Relaxed structures: Fm-3m MgO(100) on I-4 Cu2ZnSnSe4(100)

8 cells of MgO(100) on 1 of Cu2ZnSnSe4(100), with [011] along [010]; the film is strained by −4.0% and −4.3% in the plane and +2.7% along its normal. The learned potential PET-MAD placed the film on the substrate, for up to three pairs of terminations. DFT then relaxed up to 6 Å on each side of the interface, with the rest of the substrate held and the rest of the film rigid, and the same atoms of each slab alone.

The interface (16 Cu, 72 Mg, 72 O, 32 Se, 8 Sn and 8 Zn atoms), relaxed in r2SCAN+rVV10:
208
Lattice="5.6784 0 0 0 11.3305 0 0 0 56" pbc="T T F"
Se 0.955 10.595 6.617
Se 4.841 0.908 6.744
Sn 0.591 3.031 7.827
Zn 2.81 0.097 8.129
Cu 0.47 9.152 8.347
Cu 2.75 5.533 8.99
Se 1.232 7.155 9.412
Se 4.369 4.069 9.523
Se 4.255 9.961 9.499
Se 1.506 1.418 9.697
Zn 5.605 5.606 10.942
Cu 5.67 11.322 10.912
Cu 2.875 2.86 10.988
Sn 2.828 8.493 10.999
Se 4.205 1.359 12.291
Se 1.518 4.307 12.336
Se 1.321 9.972 12.443
Se 4.312 7.024 12.487
Zn 2.839 0 13.809
Sn 0 2.833 13.809
Cu 2.839 5.665 13.809
Cu 0 8.498 13.809
Se 1.366 7.024 15.13
Se 4.357 9.972 15.175
Se 1.473 1.359 15.326
Se 4.161 4.307 15.282
Cu 0 0 16.648
Cu 2.839 2.833 16.648
Zn 0 5.665 16.648
Sn 2.839 8.498 16.648
Se 4.205 1.359 17.97
Se 1.518 4.307 18.014
Se 1.321 9.972 18.121
Se 4.312 7.024 18.166
Zn 2.839 0 19.487
Sn 0 2.833 19.487
Cu 2.839 5.665 19.487
Cu 0 8.498 19.487
Se 1.366 7.024 20.809
Se 4.357 9.972 20.853
Se 1.473 1.359 21.005
Se 4.161 4.307 20.96
Cu 0 0 22.326
Cu 2.839 2.833 22.326
Zn 0 5.665 22.326
Sn 2.839 8.498 22.326
Se 4.205 1.359 23.648
Se 1.518 4.307 23.693
Se 4.295 7.027 23.823
Se 1.354 10.032 23.805
Sn 0.046 2.78 25.146
Cu 5.617 8.595 25.092
Cu 2.843 5.679 25.183
Zn 2.951 11.307 25.217
Se 1.275 7.087 26.332
Se 4.229 4.278 26.574
Se 4.202 9.786 26.626
Se 1.573 1.387 26.785
Cu 0.404 10.82 27.439
Cu 2.383 3.396 27.715
Zn 5.585 5.837 27.893
Sn 2.156 8.803 28.103
Se 3.572 6.674 29.249
Se 1.8 4.937 29.287
O 2.516 0.067 32.179
O 5.355 0.067 32.18
Mg 1.098 1.486 32.226
Mg 3.937 1.485 32.226
O 2.521 2.897 32.212
O 5.358 2.901 32.186
Mg 1.104 4.32 32.224
O 5.358 5.729 32.221
Mg 3.933 7.142 32.199
O 2.511 8.567 32.186
O 5.355 8.564 32.178
Mg 1.095 9.982 32.223
Mg 3.935 9.98 32.229
Mg 3.937 4.318 32.254
O 2.518 5.735 32.287
Mg 1.096 7.144 32.259
Mg 2.515 0.067 34.372
Mg 5.355 0.067 34.373
O 1.096 1.48 34.377
O 3.937 1.48 34.377
Mg 2.515 2.9 34.376
Mg 5.358 2.899 34.379
O 1.094 4.311 34.395
O 3.939 4.31 34.396
Mg 2.518 5.733 34.382
Mg 5.354 5.732 34.378
O 1.093 7.155 34.392
O 3.938 7.155 34.391
Mg 2.518 8.563 34.375
Mg 5.352 8.564 34.378
O 1.095 9.981 34.373
O 3.935 9.982 34.372
O 2.516 0.066 36.536
O 5.355 0.066 36.537
Mg 1.096 1.482 36.539
Mg 3.935 1.482 36.538
O 2.516 2.896 36.542
O 5.355 2.896 36.543
Mg 1.096 4.315 36.538
Mg 3.936 4.315 36.539
O 2.516 5.732 36.544
O 5.355 5.732 36.545
Mg 1.096 7.149 36.539
Mg 3.936 7.149 36.538
O 2.515 8.567 36.54
O 5.355 8.568 36.542
Mg 1.096 9.981 36.538
Mg 3.935 9.981 36.539
Mg 2.516 0.067 38.698
Mg 5.355 0.067 38.698
O 1.096 1.483 38.698
O 3.935 1.483 38.698
Mg 2.516 2.899 38.698
Mg 5.355 2.899 38.698
O 1.096 4.316 38.698
O 3.935 4.316 38.698
Mg 2.516 5.732 38.698
Mg 5.355 5.732 38.698
O 1.096 7.148 38.698
O 3.935 7.148 38.698
Mg 2.516 8.565 38.698
Mg 5.355 8.565 38.698
O 1.096 9.981 38.698
O 3.935 9.981 38.698
O 2.516 0.067 40.846
O 5.355 0.067 40.846
Mg 1.096 1.483 40.846
Mg 3.935 1.483 40.846
O 2.516 2.899 40.846
O 5.355 2.899 40.846
Mg 1.096 4.316 40.846
Mg 3.935 4.316 40.846
O 2.516 5.732 40.846
O 5.355 5.732 40.846
Mg 1.096 7.148 40.846
Mg 3.935 7.148 40.846
O 2.516 8.565 40.846
O 5.355 8.565 40.846
Mg 1.096 9.981 40.846
Mg 3.935 9.981 40.846
Mg 2.516 0.067 42.995
Mg 5.355 0.067 42.995
O 1.096 1.483 42.995
O 3.935 1.483 42.995
Mg 2.516 2.899 42.995
Mg 5.355 2.899 42.995
O 1.096 4.316 42.995
O 3.935 4.316 42.995
Mg 2.516 5.732 42.995
Mg 5.355 5.732 42.995
O 1.096 7.148 42.995
O 3.935 7.148 42.995
Mg 2.516 8.565 42.995
Mg 5.355 8.565 42.995
O 1.096 9.981 42.995
O 3.935 9.981 42.995
O 2.514 0.067 45.125
O 5.354 0.067 45.125
Mg 1.095 1.483 45.147
Mg 3.934 1.483 45.147
O 2.514 2.899 45.125
O 5.354 2.899 45.125
Mg 1.095 4.315 45.147
Mg 3.934 4.315 45.147
O 2.514 5.732 45.125
O 5.354 5.732 45.125
Mg 1.095 7.148 45.147
Mg 3.934 7.148 45.147
O 2.514 8.564 45.125
O 5.354 8.564 45.125
Mg 1.095 9.981 45.147
Mg 3.934 9.981 45.147
Mg 2.513 0.066 47.289
Mg 5.353 0.066 47.289
O 1.094 1.482 47.269
O 3.933 1.482 47.269
Mg 2.513 2.899 47.289
Mg 5.353 2.899 47.289
O 1.094 4.315 47.269
O 3.933 4.315 47.269
Mg 2.513 5.731 47.289
Mg 5.353 5.731 47.289
O 1.094 7.148 47.269
O 3.933 7.148 47.269
Mg 2.513 8.564 47.289
Mg 5.353 8.564 47.289
O 1.094 9.98 47.269
O 3.933 9.98 47.269
O 2.513 0.066 49.439
O 5.353 0.066 49.439
Mg 1.093 1.483 49.432
Mg 3.933 1.483 49.432
O 2.513 2.899 49.439
O 5.353 2.899 49.439
Mg 1.093 4.315 49.432
Mg 3.933 4.315 49.432
O 2.513 5.732 49.439
O 5.353 5.732 49.439
Mg 1.093 7.148 49.432
Mg 3.933 7.148 49.432
O 2.513 8.564 49.439
O 5.353 8.564 49.439
Mg 1.093 9.981 49.432
Mg 3.933 9.981 49.432

The strained slab of Fm-3m MgO(100) alone (72 Mg and 72 O atoms), relaxed in r2SCAN+rVV10:
144
Lattice="5.6784 0 0 0 11.3305 0 0 0 30.24" pbc="T T F"
O 2.502 0.053 6.476
O 5.342 0.053 6.476
Mg 1.083 1.469 6.512
Mg 3.922 1.469 6.512
O 2.502 2.886 6.476
O 5.342 2.886 6.476
Mg 1.083 4.302 6.512
Mg 3.922 4.302 6.512
O 2.502 5.718 6.476
O 5.342 5.718 6.476
Mg 1.083 7.134 6.512
Mg 3.922 7.134 6.512
O 2.502 8.551 6.476
O 5.342 8.551 6.476
Mg 1.083 9.967 6.512
Mg 3.922 9.967 6.512
Mg 2.502 0.053 8.653
Mg 5.342 0.053 8.653
O 1.083 1.469 8.659
O 3.922 1.469 8.659
Mg 2.502 2.886 8.653
Mg 5.342 2.886 8.653
O 1.083 4.302 8.659
O 3.922 4.302 8.659
Mg 2.502 5.718 8.653
Mg 5.342 5.718 8.653
O 1.083 7.134 8.659
O 3.922 7.134 8.659
Mg 2.502 8.551 8.653
Mg 5.342 8.551 8.653
O 1.083 9.967 8.659
O 3.922 9.967 8.659
O 2.503 0.053 10.815
O 5.342 0.053 10.815
Mg 1.083 1.469 10.814
Mg 3.922 1.469 10.814
O 2.503 2.886 10.815
O 5.342 2.886 10.815
Mg 1.083 4.302 10.814
Mg 3.922 4.302 10.814
O 2.503 5.718 10.815
O 5.342 5.718 10.815
Mg 1.083 7.134 10.814
Mg 3.922 7.134 10.814
O 2.503 8.551 10.815
O 5.342 8.551 10.815
Mg 1.083 9.967 10.814
Mg 3.922 9.967 10.814
Mg 2.503 0.053 12.972
Mg 5.342 0.053 12.972
O 1.083 1.469 12.972
O 3.922 1.469 12.972
Mg 2.503 2.886 12.972
Mg 5.342 2.886 12.972
O 1.083 4.302 12.972
O 3.922 4.302 12.972
Mg 2.503 5.718 12.972
Mg 5.342 5.718 12.972
O 1.083 7.134 12.972
O 3.922 7.134 12.972
Mg 2.503 8.551 12.972
Mg 5.342 8.551 12.972
O 1.083 9.967 12.972
O 3.922 9.967 12.972
O 2.503 0.053 15.12
O 5.342 0.053 15.12
Mg 1.083 1.469 15.12
Mg 3.922 1.469 15.12
O 2.503 2.886 15.12
O 5.342 2.886 15.12
Mg 1.083 4.302 15.12
Mg 3.922 4.302 15.12
O 2.503 5.718 15.12
O 5.342 5.718 15.12
Mg 1.083 7.134 15.12
Mg 3.922 7.134 15.12
O 2.503 8.551 15.12
O 5.342 8.551 15.12
Mg 1.083 9.967 15.12
Mg 3.922 9.967 15.12
Mg 2.503 0.053 17.268
Mg 5.342 0.053 17.268
O 1.083 1.469 17.268
O 3.922 1.469 17.268
Mg 2.503 2.886 17.268
Mg 5.342 2.886 17.268
O 1.083 4.302 17.268
O 3.922 4.302 17.268
Mg 2.503 5.718 17.268
Mg 5.342 5.718 17.268
O 1.083 7.134 17.268
O 3.922 7.134 17.268
Mg 2.503 8.551 17.268
Mg 5.342 8.551 17.268
O 1.083 9.967 17.268
O 3.922 9.967 17.268
O 2.501 0.053 19.398
O 5.341 0.053 19.398
Mg 1.082 1.469 19.42
Mg 3.921 1.469 19.42
O 2.501 2.885 19.398
O 5.341 2.885 19.398
Mg 1.082 4.302 19.42
Mg 3.921 4.302 19.42
O 2.501 5.718 19.398
O 5.341 5.718 19.398
Mg 1.082 7.134 19.42
Mg 3.921 7.134 19.42
O 2.501 8.551 19.398
O 5.341 8.551 19.398
Mg 1.082 9.967 19.42
Mg 3.921 9.967 19.42
O 1.081 1.469 21.543
O 3.92 1.469 21.543
O 1.081 4.301 21.543
O 3.92 4.301 21.543
O 1.081 7.134 21.543
O 3.92 7.134 21.543
O 1.081 9.967 21.543
O 3.92 9.967 21.543
Mg 2.5 0.052 21.563
Mg 5.34 0.052 21.563
Mg 2.5 2.885 21.563
Mg 5.34 2.885 21.563
Mg 2.5 5.718 21.563
Mg 5.34 5.718 21.563
Mg 2.5 8.55 21.563
Mg 5.34 8.55 21.563
O 2.5 0.053 23.712
O 5.34 0.053 23.712
Mg 1.081 1.469 23.705
Mg 3.92 1.469 23.705
O 2.5 2.885 23.712
O 5.34 2.885 23.712
Mg 1.081 4.302 23.705
Mg 3.92 4.302 23.705
O 2.5 5.718 23.712
O 5.34 5.718 23.712
Mg 1.081 7.134 23.705
Mg 3.92 7.134 23.705
O 2.5 8.551 23.712
O 5.34 8.551 23.712
Mg 1.081 9.967 23.705
Mg 3.92 9.967 23.705

The interface (16 Cu, 72 Mg, 72 O, 32 Se, 8 Sn and 8 Zn atoms), relaxed in r2SCAN+rVV10:
208
Lattice="5.6784 0 0 0 11.3305 0 0 0 57.6" pbc="T T F"
Se 1.311 4.441 7.133
Se 4.395 1.289 7.211
Sn 0.035 2.936 8.596
Cu 2.566 5.009 8.923
Zn 3.072 0.709 8.981
Cu 0.001 8.505 9.833
Se 1.52 6.89 10.129
Se 4.139 10.083 10.174
Se 4.228 4.235 10.333
Se 1.338 1.431 10.365
Cu 2.819 2.809 11.666
Zn 5.675 5.664 11.674
Sn 2.82 8.485 11.708
Cu 5.63 11.252 11.667
Se 4.205 1.359 13.015
Se 1.518 4.307 13.06
Se 4.312 7.024 13.211
Se 1.321 9.972 13.166
Zn 2.839 0 14.533
Sn 0 2.833 14.533
Cu 2.839 5.665 14.533
Cu 0 8.498 14.533
Se 1.366 7.024 15.854
Se 4.357 9.972 15.899
Se 4.161 4.307 16.005
Se 1.473 1.359 16.05
Cu 0 0 17.372
Cu 2.839 2.833 17.372
Zn 0 5.665 17.372
Sn 2.839 8.498 17.372
Se 4.205 1.359 18.693
Se 1.518 4.307 18.738
Se 1.321 9.972 18.845
Se 4.312 7.024 18.889
Zn 2.839 0 20.211
Sn 0 2.833 20.211
Cu 2.839 5.665 20.211
Cu 0 8.498 20.211
Se 1.366 7.024 21.533
Se 4.357 9.972 21.577
Se 1.473 1.359 21.729
Se 4.161 4.307 21.684
Cu 0 0 23.05
Cu 2.839 2.833 23.05
Zn 0 5.665 23.05
Sn 2.839 8.498 23.05
Se 4.205 1.359 24.372
Se 1.518 4.307 24.417
Se 1.32 9.975 24.517
Se 4.31 7.007 24.563
Zn 2.823 0.019 25.915
Sn 0.038 2.803 25.861
Cu 2.898 5.573 25.914
Cu 0.031 8.458 25.886
Se 1.502 7.093 27.193
Se 4.263 9.856 27.2
Se 4.362 4.373 27.407
Se 1.283 1.209 27.479
Cu 2.81 2.813 27.803
Zn 5.438 6.329 28.538
Cu 0.199 10.618 28.628
Sn 2.778 8.605 28.961
Se 4.077 6.902 30.295
Se 1.614 10.29 30.356
Mg 1.388 1.335 33.306
Mg 4.226 1.336 33.303
O 2.806 2.753 33.254
O 5.645 2.753 33.257
Mg 1.387 4.169 33.305
Mg 4.224 4.17 33.302
O 2.804 5.584 33.281
O 5.646 5.583 33.253
Mg 1.385 7.004 33.309
Mg 4.228 7.006 33.299
O 2.808 8.416 33.276
O 5.646 8.417 33.307
Mg 1.385 9.828 33.28
Mg 4.228 9.831 33.305
O 2.809 11.253 33.293
O 5.645 11.254 33.261
O 1.385 1.339 35.449
O 4.227 1.338 35.449
Mg 2.806 2.752 35.447
Mg 5.645 2.752 35.447
O 1.385 4.167 35.448
O 4.226 4.168 35.447
Mg 2.806 5.586 35.445
Mg 5.644 5.586 35.449
Mg 2.805 8.419 35.445
Mg 5.646 8.419 35.443
Mg 2.805 11.249 35.443
Mg 5.646 11.248 35.446
O 1.386 6.998 35.455
O 4.225 6.999 35.455
O 1.387 9.835 35.456
O 4.226 9.836 35.456
Mg 1.386 1.336 37.608
Mg 4.225 1.335 37.608
O 2.806 2.753 37.606
O 5.645 2.753 37.608
Mg 1.386 4.169 37.609
Mg 4.225 4.169 37.609
O 2.806 5.583 37.609
O 5.645 5.584 37.608
Mg 1.386 7.002 37.607
Mg 4.225 7.002 37.607
O 2.806 8.417 37.61
O 5.645 8.417 37.611
Mg 1.386 9.834 37.606
Mg 4.225 9.834 37.607
O 2.806 11.252 37.609
O 5.645 11.252 37.609
O 1.386 1.336 39.767
O 4.226 1.336 39.767
Mg 2.806 2.753 39.767
Mg 5.645 2.753 39.767
O 1.386 4.169 39.767
O 4.226 4.169 39.767
Mg 2.806 5.585 39.767
Mg 5.645 5.585 39.767
O 1.386 7.002 39.767
O 4.226 7.002 39.767
Mg 2.806 8.418 39.767
Mg 5.645 8.418 39.767
O 1.386 9.834 39.767
O 4.226 9.834 39.767
Mg 2.806 11.251 39.767
Mg 5.645 11.251 39.767
Mg 1.386 1.336 41.915
Mg 4.226 1.336 41.915
O 2.806 2.753 41.915
O 5.645 2.753 41.915
Mg 1.386 4.169 41.915
Mg 4.226 4.169 41.915
O 2.806 5.585 41.915
O 5.645 5.585 41.915
Mg 1.386 7.002 41.915
Mg 4.226 7.002 41.915
O 2.806 8.418 41.915
O 5.645 8.418 41.915
Mg 1.386 9.834 41.915
Mg 4.226 9.834 41.915
O 2.806 11.251 41.915
O 5.645 11.251 41.915
O 1.386 1.336 44.063
O 4.226 1.336 44.063
Mg 2.806 2.753 44.063
Mg 5.645 2.753 44.063
O 1.386 4.169 44.063
O 4.226 4.169 44.063
Mg 2.806 5.585 44.063
Mg 5.645 5.585 44.063
O 1.386 7.002 44.063
O 4.226 7.002 44.063
Mg 2.806 8.418 44.063
Mg 5.645 8.418 44.063
O 1.386 9.834 44.063
O 4.226 9.834 44.063
Mg 2.806 11.251 44.063
Mg 5.645 11.251 44.063
Mg 1.385 1.336 46.215
Mg 4.224 1.336 46.215
O 2.804 2.752 46.194
O 5.644 2.752 46.194
Mg 1.385 4.169 46.215
Mg 4.224 4.169 46.215
O 2.804 5.585 46.194
O 5.644 5.585 46.194
Mg 1.385 7.001 46.215
Mg 4.224 7.001 46.215
O 2.804 8.418 46.194
O 5.644 8.418 46.194
Mg 1.385 9.834 46.215
Mg 4.224 9.834 46.215
O 2.804 11.25 46.194
O 5.644 11.25 46.194
O 1.384 1.336 48.338
O 4.223 1.336 48.338
O 1.384 4.168 48.338
O 4.223 4.168 48.338
O 1.384 7.001 48.338
O 4.223 7.001 48.338
O 1.384 9.834 48.338
O 4.223 9.834 48.338
Mg 2.803 2.752 48.358
Mg 5.643 2.752 48.358
Mg 2.803 5.585 48.358
Mg 5.643 5.585 48.358
Mg 2.803 8.417 48.358
Mg 5.643 8.417 48.358
Mg 2.803 11.25 48.358
Mg 5.643 11.25 48.358
Mg 1.383 1.336 50.5
Mg 4.223 1.336 50.5
O 2.803 2.752 50.508
O 5.643 2.752 50.508
Mg 1.383 4.169 50.5
Mg 4.223 4.169 50.5
O 2.803 5.585 50.508
O 5.643 5.585 50.508
Mg 1.383 7.001 50.5
Mg 4.223 7.001 50.5
O 2.803 8.418 50.508
O 5.643 8.418 50.508
Mg 1.383 9.834 50.5
Mg 4.223 9.834 50.5
O 2.803 11.25 50.508
O 5.643 11.25 50.508
